Relaxed structures: Fm-3m Ar(110) on R-3 CaSnF6(11-20)

5 cells of Ar(110) on 2 of CaSnF6(11-20), with [1-1-1] along [1-100]; the film is strained by +0.0% and −4.0% in the plane and +3.2% along its normal. The learned potential PET-MAD placed the film on the substrate, for up to three pairs of terminations. DFT then relaxed up to 6 Å on each side of the interface, with the rest of the substrate held and the rest of the film rigid, and the same atoms of each slab alone.

The interface (Ar50Ca14F84Sn14), relaxed in r2SCAN+rVV10:
162
Lattice="-4.5502 7.7252 0 -7.227 -7.7252 0 0 0 51.84" pbc="T T F"
F -7.366 -5.444 6.599
F -6.027 2.281 6.599
F -4.813 -4.579 7.036
F -6.375 -2.203 7.03
F -3.474 3.147 7.036
F -5.037 5.522 7.03
Ca -7.255 -7.555 7.755
Sn -6.492 -4.065 7.814
Ca -5.917 0.171 7.755
Sn -5.154 3.66 7.814
F -8.238 -3.504 8.531
F -6.899 4.221 8.531
F -9.886 -0.501 8.649
F -3.997 -0.501 8.649
F -6.681 -5.745 8.95
F -5.342 1.98 8.95
F -7.21 -0.604 9.345
F -1.321 -0.604 9.345
F -5.546 -3.301 9.399
F -4.208 4.425 9.399
F -8.464 1.72 9.524
F -2.575 1.72 9.524
Sn -8.857 -0.043 10.296
Sn -2.968 -0.043 10.296
Ca -8.174 3.784 10.329
Ca -2.285 3.784 10.329
F -9.119 -1.846 11.011
F -3.23 -1.846 11.011
F -10.51 0.509 11.2
F -4.621 0.509 11.2
F -7.601 -4.456 11.423
F -6.263 3.269 11.423
F -7.783 0.483 11.864
F -1.894 0.483 11.864
F -4.851 -4.458 12.183
F -6.253 -2.077 12.19
F -3.512 3.267 12.183
F -4.915 5.648 12.19
Sn -6.558 -3.863 12.984
Ca -5.889 0 12.984
Ca 0 0 12.984
Sn -5.219 3.863 12.984
F -6.863 -5.648 13.778
F -8.265 -3.267 13.785
F -5.524 2.077 13.778
F -6.926 4.458 13.785
F -9.842 -0.59 13.977
F -3.953 -0.59 13.977
F -5.549 -3.273 14.579
F -4.21 4.452 14.579
F -7.126 -0.595 14.771
F -1.237 -0.595 14.771
F -8.528 1.785 14.778
F -2.639 1.785 14.778
Ca -3.614 -3.863 15.572
Sn -8.833 0 15.572
Sn -2.944 0 15.572
Ca -2.275 3.863 15.572
F -9.138 -1.785 16.366
F -3.249 -1.785 16.366
F -10.54 0.595 16.373
F -4.651 0.595 16.373
F -7.567 -4.452 16.565
F -6.229 3.273 16.565
F -7.824 0.59 17.167
F -1.935 0.59 17.167
F -4.851 -4.458 17.359
F -6.253 -2.077 17.366
F -3.512 3.267 17.359
F -4.915 5.648 17.366
Sn -6.558 -3.863 18.16
Ca -5.889 0 18.16
Ca 0 0 18.16
Sn -5.219 3.863 18.16
F -6.852 -5.658 18.93
F -5.507 2.073 18.937
F -8.227 -3.302 19.046
F -6.898 4.451 19.002
F -3.937 -0.579 19.132
F -9.862 -0.484 19.209
F -5.475 -3.319 19.713
F -4.172 4.465 19.719
F -7.162 -0.56 19.913
F -1.236 -0.525 20.007
F -2.688 1.806 20.007
F -8.489 1.801 20.133
Sn -2.98 0.015 20.736
Sn -8.819 -0.01 20.806
Ca -8.109 3.89 20.854
Ca -2.312 3.856 20.856
F -9.246 -1.772 21.543
F -3.301 -1.726 21.587
F -4.7 0.519 21.555
F -10.479 0.617 21.701
F -6.116 3.512 21.775
F -7.66 -4.618 21.883
F -6.504 -2.085 22.087
F -2.056 0.576 22.41
F -7.821 0.426 22.465
F -4.934 -4.301 22.56
F -3.598 3.382 22.607
F -4.906 5.805 23.143
Ca -7.317 -7.452 23.338
Sn -6.63 -3.663 23.312
Ca -5.864 -0.269 23.281
Sn -5.284 3.826 23.568
F -5.557 1.84 23.939
F -8.281 -3.1 24.104
F -7.05 4.326 24.148
F -6.689 -5.449 24.225
F -5.688 -2.303 24.456
F -4.382 4.042 25.242
Ar -10.021 -0.805 25.476
Ar -2.199 1.51 25.616
Ar -8.685 2.571 26.276
Ar -7.211 -3.338 27.261
Ar -3.868 -1.623 27.325
Ar -5.435 1.716 27.526
Ar -4.977 5.28 28.165
Ar -6.565 -6.609 28.922
Ar -7.845 -0.351 29.285
Ar -2.537 2.803 29.327
Ar -7.934 3.482 30.033
Ar -2.027 -0.5 30.892
Ar -7.008 -3.496 31.083
Ar -10.456 -1.896 31.224
Ar -5.23 1.24 31.191
Ar -6.516 -6.548 32.997
Ar -4.535 -1.913 32.997
Ar -7.8 -0.368 32.997
Ar -2.554 2.722 32.997
Ar -5.82 4.267 32.997
Ar -7.158 -3.458 34.887
Ar -10.423 -1.913 34.887
Ar -1.912 -0.368 34.887
Ar -5.177 1.177 34.887
Ar -8.443 2.722 34.887
Ar -6.516 -6.548 36.776
Ar -4.535 -1.913 36.776
Ar -7.8 -0.368 36.776
Ar -2.554 2.722 36.776
Ar -5.82 4.267 36.776
Ar -7.158 -3.458 38.665
Ar -10.423 -1.913 38.665
Ar -1.912 -0.368 38.665
Ar -5.177 1.177 38.665
Ar -8.443 2.722 38.665
Ar -6.538 -6.555 40.719
Ar -4.557 -1.92 40.719
Ar -7.823 -0.375 40.719
Ar -2.576 2.715 40.719
Ar -5.842 4.26 40.719
Ar -7.18 -3.47 42.685
Ar -10.445 -1.925 42.685
Ar -1.934 -0.38 42.685
Ar -5.199 1.165 42.685
Ar -8.465 2.71 42.685
Ar -6.529 -6.547 44.679
Ar -4.548 -1.912 44.679
Ar -7.814 -0.367 44.679
Ar -2.568 2.723 44.679
Ar -5.833 4.268 44.679

The strained slab of Fm-3m Ar(110) alone (Ar50), relaxed in r2SCAN+rVV10:
50
Lattice="-4.5502 7.7252 0 -7.227 -7.7252 0 0 0 32" pbc="T T F"
Ar -10.009 -0.634 6.652
Ar -8.911 2.887 6.775
Ar -1.926 0.708 7.218
Ar -7.705 -3.449 7.488
Ar -5.636 1.722 7.892
Ar -4.54 -1.65 8.46
Ar -5.282 5.226 8.617
Ar -6.364 -6.341 9.618
Ar -7.863 -0.516 9.74
Ar -2.712 2.961 10.001
Ar -7.997 3.487 10.685
Ar -2.312 -0.47 11.187
Ar -6.906 -3.426 11.549
Ar -10.684 -1.663 11.704
Ar -5.372 1.321 11.688
Ar -6.709 -6.323 13.666
Ar -4.728 -1.688 13.666
Ar -7.993 -0.143 13.666
Ar -2.747 2.947 13.666
Ar -6.013 4.492 13.666
Ar -7.351 -3.233 15.555
Ar -10.616 -1.688 15.555
Ar -2.105 -0.143 15.555
Ar -5.37 1.402 15.555
Ar -8.636 2.947 15.555
Ar -6.709 -6.323 17.445
Ar -4.728 -1.688 17.445
Ar -7.993 -0.143 17.445
Ar -2.747 2.947 17.445
Ar -6.013 4.492 17.445
Ar -7.351 -3.233 19.334
Ar -10.616 -1.688 19.334
Ar -2.105 -0.143 19.334
Ar -5.37 1.402 19.334
Ar -8.636 2.947 19.334
Ar -6.731 -6.33 21.388
Ar -4.75 -1.694 21.388
Ar -8.015 -0.15 21.388
Ar -2.769 2.941 21.388
Ar -6.035 4.486 21.388
Ar -7.373 -3.245 23.354
Ar -10.638 -1.7 23.354
Ar -2.127 -0.155 23.354
Ar -5.392 1.39 23.354
Ar -8.658 2.935 23.354
Ar -6.722 -6.322 25.348
Ar -4.741 -1.687 25.348
Ar -8.007 -0.142 25.348
Ar -2.761 2.948 25.348
Ar -6.026 4.493 25.348
